Relaxed structures from a DFT study of the asymmetric 27.8° grain boundary (2 -8 7)/(-10 4 1) (Σ13) in fluorite PtAl2

They can include metastable forms and reference structures, such as a clean host or a free molecule. Learned potentials proposed many of the starting structures, and made any amorphous part.

A form of the boundary (230 Al and 115 Pt atoms), relaxed in r2SCAN:
345
Lattice="11.0483 0 0.0079 -4.735 17.0722 -0.0081 -1.8144 4.4899 31.0164" pbc="T T T"
Al 1.967 12.849 0.143
Al 6.707 0.86 0.197
Pt 1.979 15.384 0.247
Al 4.321 9.368 0.274
Al 6.757 5.943 0.437
Pt 4.328 11.929 0.438
Pt 6.711 8.481 0.648
Al 4.354 14.493 0.624
Al 9.045 2.51 0.714
Al 6.68 11.031 0.831
Pt 9.124 5.062 0.921
Al -1.964 7.633 1.131
Al -4.293 16.167 1.121
Pt 0.383 1.677 1.157
Al 0.436 4.224 1.4
Al -2.008 12.743 1.427
Al 2.753 0.783 1.553
Al 0.364 9.324 1.686
Pt -1.942 15.298 1.652
Al 2.73 5.892 1.895
Pt 0.351 11.883 1.875
Al 5.116 2.396 2.079
Pt 5.115 4.977 2.127
Pt 2.716 8.424 2.071
Al 0.436 14.454 2.067
Al 2.725 10.99 2.212
Al 5.094 7.544 2.363
Pt 7.46 1.553 2.525
Al 2.783 16.065 2.55
Al 7.466 4.1 2.587
Al 9.821 0.678 2.83
Al 5.064 12.663 2.784
Pt 5.225 15.212 2.932
Al 7.484 9.213 2.977
Pt 7.421 11.765 3.148
Al -1.136 5.826 3.258
Al 1.255 2.394 3.444
Al -3.47 14.281 3.418
Pt -1.183 8.389 3.469
Al -1.241 10.937 3.663
Al 3.56 3.915 3.818
Pt 1.227 4.985 3.813
Pt 3.577 1.366 3.889
Al 1.172 7.556 3.97
Al -1.136 15.885 4.015
Al 1.089 12.668 4.175
Al 3.438 9.182 4.34
Al 5.844 5.72 4.401
Pt 1.26 15.212 4.434
Al 5.988 0.684 4.454
Pt 3.444 11.713 4.55
Al 8.326 2.359 4.741
Pt 5.835 8.247 4.695
Al 3.595 14.319 4.686
Al 5.811 10.757 4.821
Pt 8.215 4.863 4.891
Pt -0.265 1.274 5.066
Al 8.229 7.408 5.121
Al 6.17 15.762 5.26
Al -0.443 3.859 5.375
Al -3.121 12.324 5.552
Al -2.652 17.426 5.74
Al -0.438 9.082 5.841
Pt -2.527 14.778 5.94
Pt 4.011 4.717 6.04
Pt -0.695 11.769 5.984
Al 4.297 2.165 6.213
Al 1.65 5.881 6.225
Al 4.229 7.143 6.223
Al 1.687 11.018 6.277
Al 0.018 14.289 6.404
Al 6.393 4.139 6.483
Pt 1.997 8.445 6.487
Al 4.24 17.45 6.468
Al 4.301 12.594 6.683
Pt 6.779 1.647 6.793
Al 1.954 16.115 6.813
Pt 4.459 15.036 6.993
Al 4.096 9.84 7.082
Al 8.972 5.483 7.162
Al 6.509 8.436 7.253
Pt 6.244 11.172 7.332
Al -2.356 10.395 7.361
Al 0.21 1.725 7.472
Pt -2.068 7.926 7.54
Al 6.758 13.897 7.544
Al 2.364 3.715 7.559
Pt -0.201 4.147 7.868
Pt 2.617 1.312 8.048
Al 8.732 2.629 8.111
Al -1.588 13.133 8.185
Al -1.685 15.92 8.194
Pt 5.391 6.093 8.341
Al 0.324 7.587 8.349
Pt 0.916 12.474 8.28
Al 2.859 14.007 8.558
Al 3.172 7.539 8.733
Al 0.37 18.038 8.65
Al 1.977 10.226 8.902
Pt 4.827 17.378 8.861
Al 6.305 3.804 9.12
Pt 0.751 15.563 9.084
Pt 1.673 5.48 9.26
Al 7.717 6.465 9.336
Pt -2.888 11.449 9.548
Al 5.382 15.061 9.496
Pt 4.45 9.763 9.642
Al 5.543 12.196 9.558
Al -3.812 17.233 9.676
Al -1.873 8.994 9.825
Pt 8.646 4.132 10.031
Pt -3.198 14.714 9.961
Al 2.232 2.804 10.084
Al -0.364 11.285 10.141
Al 3.957 5.093 10.202
Al 3.005 16.178 10.376
Al 5.39 7.515 10.473
Al 1.373 13.525 10.535
Pt 0.568 8.94 10.578
Pt 4.694 2.661 10.655
Al 9.392 1.765 10.832
Al -0.022 4.183 10.911
Al 6.692 9.916 10.876
Pt 3.879 13.721 10.997
Al -0.868 15.097 11.126
Al 1.443 6.662 11.412
Al 0.691 17.412 11.388
Pt 7.724 7.737 11.489
Al 2.999 8.968 11.542
Al -2.393 12.861 11.463
Pt 0.704 1.721 11.711
Al 7.021 2.988 11.734
Al 4.483 11.382 11.853
Al 6.177 13.958 12.052
Al 8.589 5.445 12.166
Pt 3.845 6.598 12.266
Pt -0.097 12.712 12.262
Al -3.252 16.378 12.262
Al -0.945 7.911 12.406
Pt 3.013 17.683 12.403
Al 3.109 1.821 12.591
Al 0.647 10.343 12.733
Pt 6.939 11.598 12.736
Al 4.625 4.221 12.847
Al 2.365 12.834 12.967
Pt -0.1 5.58 13.084
Al 3.822 15.328 13.074
Al 6.177 6.712 13.227
Pt -0.885 16.582 13.217
Al 5.396 17.803 13.426
Al 7.764 9.264 13.522
Pt 3.024 10.45 13.638
Al 0.653 3.23 13.73
Pt 6.977 4.404 13.866
Al -1.756 11.656 13.868
Al 2.279 5.629 14.028
Al -0.088 14.362 14.101
Pt 6.211 15.481 14.055
Al 1.488 16.754 14.234
Al 3.791 8.128 14.286
Pt -0.937 9.364 14.501
Al 5.415 10.613 14.514
Al 3.049 19.156 14.517
Pt 3.041 3.295 14.673
Al 7.021 13.157 14.768
Al 9.346 4.584 14.861
Pt 2.293 14.422 14.947
Al -2.48 15.65 15.047
Al -0.145 7.031 15.165
Pt 6.182 8.252 15.232
Al -0.874 18.052 15.35
Al 1.456 9.488 15.397
Pt -5.631 19.313 15.501
Al 3.065 12.065 15.622
Al 5.395 3.501 15.669
Pt -1.661 13.302 15.787
Al 4.667 14.523 15.854
Al 7.001 5.904 15.971
Pt 2.228 7.131 16.072
Al -4.825 16.97 16.158
Al -2.5 8.396 16.251
Pt 1.48 18.259 16.346
Al 1.472 2.397 16.502
Al -0.894 10.94 16.505
Pt 5.458 12.19 16.518
Al 0.73 13.426 16.732
Al 3.033 4.799 16.785
Al 4.609 7.191 16.918
Pt -1.69 6.073 16.964
Al 2.242 15.925 16.991
Al 6.277 9.898 17.151
Pt -2.456 17.15 17.153
Al 3.868 18.323 17.289
Pt 1.497 11.104 17.381
Al -3.243 12.29 17.497
Al -0.875 3.751 17.593
Pt 5.406 4.972 17.802
Al -1.656 14.841 17.792
Al 0.699 6.226 17.945
Pt 4.621 15.973 17.935
Al 2.156 8.719 18.052
Al -0.104 17.332 18.172
Pt -2.418 9.956 18.283
Al 3.874 11.211 18.286
Al 1.412 19.732 18.427
Pt 1.508 3.871 18.616
Al 5.466 13.642 18.613
Al 7.774 5.175 18.756
Pt 4.618 8.842 18.757
Pt 0.676 14.956 18.753
Al -4.068 16.109 18.853
Al -1.656 7.595 18.967
Al 0.038 10.171 19.166
Al -2.5 18.566 19.285
Pt 3.817 19.832 19.308
Al 1.522 12.586 19.476
Pt -3.203 13.817 19.53
Al 3.83 4.141 19.631
Al 6.914 8.693 19.556
Al 3.078 14.892 19.607
Al 5.389 6.456 19.893
Pt 0.642 7.832 20.022
Al -2.171 11.638 20.143
Al 4.543 17.37 20.108
Al -4.871 19.788 20.187
Pt 3.953 12.613 20.441
Pt -0.172 18.892 20.364
Al 3.148 8.029 20.484
Al -0.869 14.039 20.546
Al 1.517 5.376 20.643
Al 0.565 16.46 20.817
Al 4.885 10.269 20.878
Al 2.289 18.75 20.935
Pt -4.125 17.421 20.988
Pt 7.719 6.84 21.058
Al 6.394 12.56 21.194
Al 8.333 4.32 21.343
Pt 0.071 11.79 21.377
Al -0.861 6.492 21.523
Al -1.022 9.358 21.461
Pt 7.41 10.105 21.471
Al -3.196 15.089 21.683
Pt 2.848 16.074 21.759
Pt 3.77 5.99 21.935
Al -1.784 17.749 21.898
Al 2.544 11.327 22.117
Pt -0.306 4.175 22.158
Al 1.349 14.015 22.286
Al 4.151 3.515 22.368
Al 1.662 7.546 22.461
Pt 3.605 9.079 22.739
Al 4.197 13.966 22.67
Pt -0.87 15.461 22.677
Al 6.206 5.634 22.825
Al 6.109 8.421 22.834
Al -4.211 18.924 22.908
Pt 1.904 20.241 22.971
Pt 4.722 17.407 23.151
Al -2.237 7.657 23.475
Pt 6.589 13.627 23.479
Al 2.157 17.838 23.46
Al 4.311 19.829 23.547
Pt -1.723 10.382 23.687
Al 6.877 11.159 23.657
Al -1.988 13.117 23.766
Al 0.425 11.713 23.937
Al -4.451 16.07 23.857
Pt 0.062 6.517 24.026
Al 2.567 5.438 24.206
Pt -2.258 19.907 24.226
Al 0.22 8.96 24.336
Pt 2.524 13.108 24.532
Al -1.872 17.415 24.535
Al 0.281 4.104 24.551
Al 4.503 7.265 24.614
Al 2.835 10.536 24.742
Al 0.292 14.41 24.796
Al 2.871 15.672 24.794
Al 0.224 19.388 24.805
Pt 5.216 9.784 25.035
Pt 0.51 16.836 24.979
Pt 7.048 6.776 25.079
Al 4.959 12.471 25.177
Al 7.173 4.127 25.279
Al 7.642 9.23 25.467
Al 4.964 17.695 25.643
Al -1.649 5.792 25.759
Al -3.708 14.146 25.898
Pt 4.786 20.28 25.953
Pt -3.694 16.69 26.128
Al -1.29 10.797 26.198
Al 0.926 7.234 26.333
Pt -1.314 13.306 26.324
Al -3.805 19.194 26.278
Pt 1.077 9.841 26.468
Pt 3.261 6.342 26.585
Al -1.323 15.834 26.618
Al -1.467 20.869 26.565
Al 1.083 12.372 26.679
Al 3.432 8.886 26.844
Al 5.657 5.669 27.004
Al 3.349 13.997 27.049
Pt 0.944 20.187 27.13
Pt 3.294 16.569 27.206
Al 0.961 17.638 27.201
Al 5.762 10.616 27.356
Pt 5.704 13.165 27.55
Al 7.992 7.272 27.601
Al 3.266 19.159 27.575
Al 5.657 15.728 27.761
Pt -2.9 9.789 27.871
Al -2.963 12.34 28.042
Pt -0.704 6.341 28.087
Al -0.542 8.891 28.235
Al -5.299 20.876 28.189
Al -2.945 17.453 28.432
Al 1.738 5.489 28.469
Pt -2.939 20.001 28.494
Al -0.573 14.009 28.656
Al 1.796 10.563 28.807
Pt 1.805 13.13 28.948
Pt -0.593 16.577 28.892
Al -0.595 19.157 28.94
Al 4.085 7.1 28.952
Pt 4.17 9.671 29.144
Al 1.791 15.661 29.124
Al 4.157 12.229 29.333
Pt 6.463 6.255 29.367
Al 1.768 20.771 29.466
Al 6.529 8.811 29.592
Al 4.085 17.329 29.619
Al 8.814 5.386 29.898
Al 6.485 13.92 29.888
Pt 4.138 19.876 29.862
Pt -4.603 16.492 30.098
Al -2.159 10.522 30.188
Al -4.524 19.043 30.304
Al 0.167 7.061 30.394
Pt -2.19 13.073 30.371
Pt 0.193 9.624 30.581
Al -2.236 15.61 30.582
Al 0.2 12.186 30.745
Pt 2.543 6.17 30.772
Al -2.186 20.693 30.822
Al 2.554 8.704 30.876

A form of the boundary (230 Al and 115 Pt atoms), relaxed in r2SCAN:
345
Lattice="11.0483 0 0.0064 -4.735 17.0722 0.006 -0.9217 4.6392 31.2002" pbc="T T T"
Al 1.974 12.788 0.122
Al 6.705 0.837 0.213
Pt 1.957 15.347 0.237
Al 4.321 9.34 0.255
Al 6.693 5.951 0.43
Pt 4.354 11.885 0.459
Pt 6.71 8.495 0.649
Al 4.325 14.442 0.555
Al 9.029 2.526 0.739
Pt 9.048 5.071 0.866
Al 6.727 11.038 0.894
Al -1.965 7.634 1.113
Al -4.293 16.161 1.111
Pt 0.372 1.661 1.163
Al 0.369 4.226 1.305
Al -1.957 12.726 1.475
Al 2.765 0.782 1.576
Pt -1.95 15.285 1.591
Al 0.418 9.306 1.678
Al 2.739 5.896 1.865
Pt 0.395 11.85 1.907
Al 5.094 2.474 2.096
Pt 2.781 8.436 2.112
Al 0.414 14.409 2.077
Pt 5.099 5.02 2.187
Al 2.779 10.983 2.273
Al 5.146 7.584 2.432
Pt 7.433 1.552 2.543
Al 7.45 4.115 2.606
Al 2.742 16.039 2.565
Al 9.785 0.662 2.817
Al 5.138 12.633 2.796
Pt 5.153 15.174 2.816
Al 7.583 9.227 2.965
Al -1.234 5.804 3.205
Pt 7.5 11.76 3.244
Al 1.222 2.444 3.426
Al -3.502 14.291 3.373
Pt -1.105 8.347 3.463
Pt 1.136 4.988 3.635
Al -1.152 10.892 3.718
Pt 3.575 1.505 3.874
Al 1.267 7.529 3.937
Al -1.194 16.01 3.92
Al 3.514 4.071 4.007
Al 1.213 12.567 4.24
Pt 1.212 15.151 4.432
Al 1.187 17.721 4.411
Al 5.857 5.728 4.47
Al 3.53 9.204 4.471
Pt 3.579 11.73 4.58
Pt 6.004 8.321 4.706
Al 8.23 2.318 4.818
Al 3.653 14.343 4.811
Pt 8.178 4.84 4.917
Al 6.059 16.018 4.936
Pt 10.614 1.453 5.044
Al 5.957 10.79 5.081
Al 8.31 7.381 5.162
Al -0.502 3.977 5.333
Al -2.867 12.434 5.591
Al -2.763 17.698 5.556
Al -0.207 8.939 5.83
Pt -2.818 15.01 5.821
Al -0.526 14.126 5.892
Al 1.649 5.692 5.993
Pt -0.413 11.586 6.05
Al 4.295 2.191 6.226
Al 4.492 7.308 6.235
Pt 4.152 4.822 6.276
Al 2.021 10.833 6.434
Pt 2.122 8.19 6.517
Al 6.452 3.976 6.553
Al 4.216 17.305 6.583
Al 1.513 16.066 6.748
Pt 6.724 1.473 6.788
Al 4.464 12.44 6.752
Pt 5.12 14.951 7.009
Al -2.185 10.138 7.147
Al 8.732 5.244 7.34
Al 0.195 2.041 7.434
Pt -1.879 7.73 7.545
Al 6.536 8.678 7.471
Pt 6.709 11.32 7.501
Al 2.437 3.69 7.668
Pt 0.003 4.524 7.722
Al -3.827 16.294 7.662
Pt 2.593 1.223 7.996
Al 0.421 12.917 8.101
Al -3.262 13.573 8.099
Al 3.227 6.46 8.206
Al 8.565 2.357 8.36
Al 0.526 7.218 8.43
Al 3.211 14.452 8.417
Pt 5.748 6.279 8.46
Al -1.224 15.855 8.456
Al 2.659 9.398 8.738
Pt 2.696 11.965 8.673
Al 0.35 18.303 8.831
Pt 5.218 17.381 8.896
Pt -1.654 11.598 9.015
Al 5.202 12.408 9.243
Al 6.592 4.07 9.324
Pt 1.164 15.785 9.267
Al 8.117 6.553 9.563
Pt 5.021 9.959 9.645
Al 5.796 15.06 9.618
Pt 1.879 5.096 9.676
Al -1.297 9.039 9.706
Pt 9.005 4.155 10.044
Al -3.508 17.429 9.992
Al 0.564 11.145 10.103
Al 2.72 2.718 10.203
Pt -2.82 14.966 10.254
Al 4.295 5.198 10.403
Al 5.794 7.756 10.52
Al 7.436 10.384 10.466
Al 1.824 13.673 10.516
Al 3.449 16.307 10.509
Pt 1.046 8.757 10.591
Al 9.801 1.756 10.908
Pt 5.129 2.815 10.913
Pt 4.245 13.798 11.111
Al 0.209 4.11 11.243
Al -2.028 12.733 11.177
Al -0.459 15.111 11.275
Pt 8.177 8.074 11.499
Al 3.483 9.059 11.509
Al 1.089 17.491 11.458
Al 1.955 6.646 11.581
Al 5.036 11.433 11.848
Pt 1.107 1.806 11.946
Al 7.504 3.091 11.864
Pt 0.3 12.703 12.14
Al 6.624 13.972 12.118
Al 8.988 5.629 12.169
Pt 4.34 6.765 12.393
Al -2.796 16.44 12.439
Al -0.514 8.005 12.483
Pt 3.41 17.771 12.545
Al 1.121 10.338 12.741
Al 3.547 1.904 12.752
Pt 7.415 11.622 12.759
Al 5.097 4.38 13.006
Al 2.744 12.856 13.003
Pt 0.304 5.701 13.231
Al 4.234 15.375 13.16
Al 6.704 6.908 13.276
Pt -0.429 16.631 13.359
Pt 3.501 10.52 13.641
Al 5.769 17.85 13.566
Al 8.24 9.382 13.654
Al 1.132 3.368 13.916
Al -1.284 11.76 13.851
Pt 7.46 4.567 13.952
Al 0.319 14.312 14.066
Pt 6.624 15.514 14.146
Al 2.729 5.772 14.161
Al 1.918 16.767 14.334
Al 4.286 8.253 14.43
Al 8.212 2.212 14.617
Pt -0.442 9.465 14.578
Al 5.865 10.714 14.601
Pt 3.521 3.43 14.803
Al 7.428 13.173 14.823
Al 9.788 4.687 14.967
Pt 2.688 14.424 14.994
Al -2.045 15.676 15.139
Al 0.358 7.169 15.292
Pt 6.664 8.382 15.365
Al 1.937 9.648 15.496
Al -0.48 18.132 15.452
Pt -0.452 2.328 15.599
Al 5.889 3.595 15.746
Al 3.472 12.08 15.703
Pt -1.255 13.346 15.833
Al 5.052 14.559 15.907
Al 7.455 6.051 16.059
Pt 2.721 7.304 16.204
Al -4.378 17.04 16.231
Al -2.018 8.554 16.375
Pt 1.888 18.297 16.396
Al -0.456 11.013 16.597
Pt 5.852 12.263 16.62
Al -2.802 19.516 16.581
Al 1.123 13.474 16.769
Al 3.491 4.961 16.864
Al 2.68 15.956 17.038
Pt -1.215 6.213 17.052
Al 5.09 7.415 17.132
Pt -2.05 17.16 17.246
Al 6.694 9.967 17.347
Al 4.277 18.359 17.282
Al -2.831 12.345 17.544
Al -0.359 3.877 17.633
Pt 1.909 11.207 17.557
Pt 5.838 5.096 17.839
Al -1.294 14.819 17.922
Al 1.176 6.352 18.038
Pt 5.106 16.026 17.967
Al 2.665 8.872 18.196
Al 0.313 17.348 18.192
Al 6.597 2.751 18.44
Pt -2.005 10.105 18.439
Al 4.288 11.389 18.457
Pt 1.999 3.956 18.653
Al 5.923 13.722 18.715
Al 8.205 5.288 18.759
Pt 1.07 14.963 18.805
Al -3.578 16.099 19.029
Al -1.215 7.755 19.08
Pt 5.11 9.024 19.059
Al 0.374 10.295 19.35
Al -2.094 18.637 19.335
Pt 4.302 19.921 19.252
Al 3.455 15.081 19.618
Al 4.321 4.237 19.74
Al 1.927 12.668 19.69
Pt -2.767 13.654 19.699
Al 5.869 6.616 19.924
Al 7.437 8.994 20.022
Al 5.2 17.617 19.956
Pt 1.164 7.93 20.088
Pt 0.28 18.912 20.285
Al -4.391 19.971 20.291
Pt 4.364 12.971 20.608
Al 1.96 5.42 20.689
Al 3.585 8.054 20.682
Al -2.027 11.343 20.733
Al -0.385 13.971 20.678
Al 1.114 16.53 20.795
Pt 8.23 6.762 20.945
Al 2.689 19.009 20.995
Al 4.845 10.583 21.095
Al 8.917 4.298 21.206
Pt -3.596 17.572 21.154
Al 6.707 12.689 21.492
Pt 3.53 16.632 21.523
Al -0.386 6.667 21.58
Pt 0.388 11.768 21.553
Al -2.707 15.174 21.635
Pt 4.246 5.942 21.931
Al -1.182 17.658 21.874
Al 0.207 9.32 21.955
Pt 7.064 10.129 22.184
Pt 0.191 4.346 22.303
Al 5.06 3.425 22.367
Pt 2.714 9.763 22.526
Al 2.751 12.329 22.46
Al 6.633 5.872 22.742
Pt -0.338 15.448 22.738
Al 2.199 7.275 22.781
Al 4.883 14.509 22.769
Al -3.156 19.37 22.838
Al 2.182 15.267 22.992
Al 8.672 8.155 23.099
Al 4.989 8.81 23.097
Pt 2.817 20.504 23.202
Al 9.237 5.433 23.536
Pt 5.406 17.204 23.476
Al 2.972 18.038 23.53
Pt -1.299 10.407 23.697
Al -1.126 13.049 23.728
Pt 7.289 13.997 23.654
Al 5.215 19.686 23.764
Al -3.323 16.483 23.858
Al 7.595 11.589 24.051
Pt 0.289 6.776 24.19
Al 0.945 9.287 24.446
Pt -1.315 20.254 24.41
Al 3.897 5.661 24.45
Al 1.194 4.423 24.616
Al -1.042 17.752 24.646
Pt 3.287 13.537 24.682
Al 3.388 10.895 24.765
Pt 1.258 16.905 24.922
Al 0.918 14.42 24.963
Al 1.115 19.536 24.972
Pt 5.823 10.141 25.149
Al 3.761 16.035 25.205
Al 5.936 7.601 25.306
Pt 8.228 6.718 25.378
Al 5.617 12.789 25.368
Al 8.172 4.029 25.643
Al 8.276 9.293 25.607
Al 5.912 17.75 25.865
Al -2.901 14.347 26.037
Al -0.547 10.938 26.117
Pt -5.204 20.274 26.155
Al -0.649 5.709 26.262
Pt -2.769 16.887 26.281
Al 1.756 7.384 26.387
Al -2.82 19.41 26.38
Pt -0.594 13.407 26.492
Pt 1.831 9.997 26.618
Al 1.879 12.523 26.727
Al -0.447 15.999 26.728
Al 4.223 4.007 26.788
Pt 4.198 6.576 26.766
Al 4.197 9.16 26.958
Al 1.896 17.656 27.191
Al 6.604 5.717 27.278
Al 4.143 14.199 27.262
Pt 1.834 20.223 27.324
Al 6.562 10.835 27.48
Pt 4.274 16.739 27.564
Pt 6.514 13.381 27.736
Al 8.911 7.436 27.826
Al 4.188 19.284 27.772
Pt -2.09 9.968 27.955
Al 6.643 15.923 27.994
Al -2.173 12.501 28.233
Pt 0.256 6.553 28.382
Al 0.272 9.095 28.403
Al -4.375 21.065 28.381
Al 2.668 5.688 28.633
Al -2.041 17.613 28.592
Pt -2.023 20.176 28.656
Al 0.263 14.144 28.766
Al 2.631 10.744 28.926
Pt 0.31 16.708 29.011
Al 4.996 7.319 29.121
Pt 2.628 13.292 29.086
Al 0.316 19.253 29.103
Pt 5.015 9.877 29.292
Al 2.671 15.832 29.333
Al 4.991 12.421 29.52
Pt 7.359 6.442 29.607
Al 2.645 20.945 29.622
Al 7.367 9.002 29.724
Al 5.041 17.501 29.893
Pt 5.038 20.066 30.036
Al 9.702 5.566 30.087
Al 7.374 14.093 30.086
Al -1.318 10.689 30.305
Pt -3.639 16.656 30.332
Pt -1.3 13.233 30.549
Al -3.62 19.201 30.459
Al 1.085 7.285 30.644
Pt 1.056 9.842 30.74
Al -1.284 15.776 30.768
Al 1.088 12.388 30.943
Pt 3.452 6.38 30.962
Al -1.296 20.89 30.985
Al 3.436 8.939 31.076
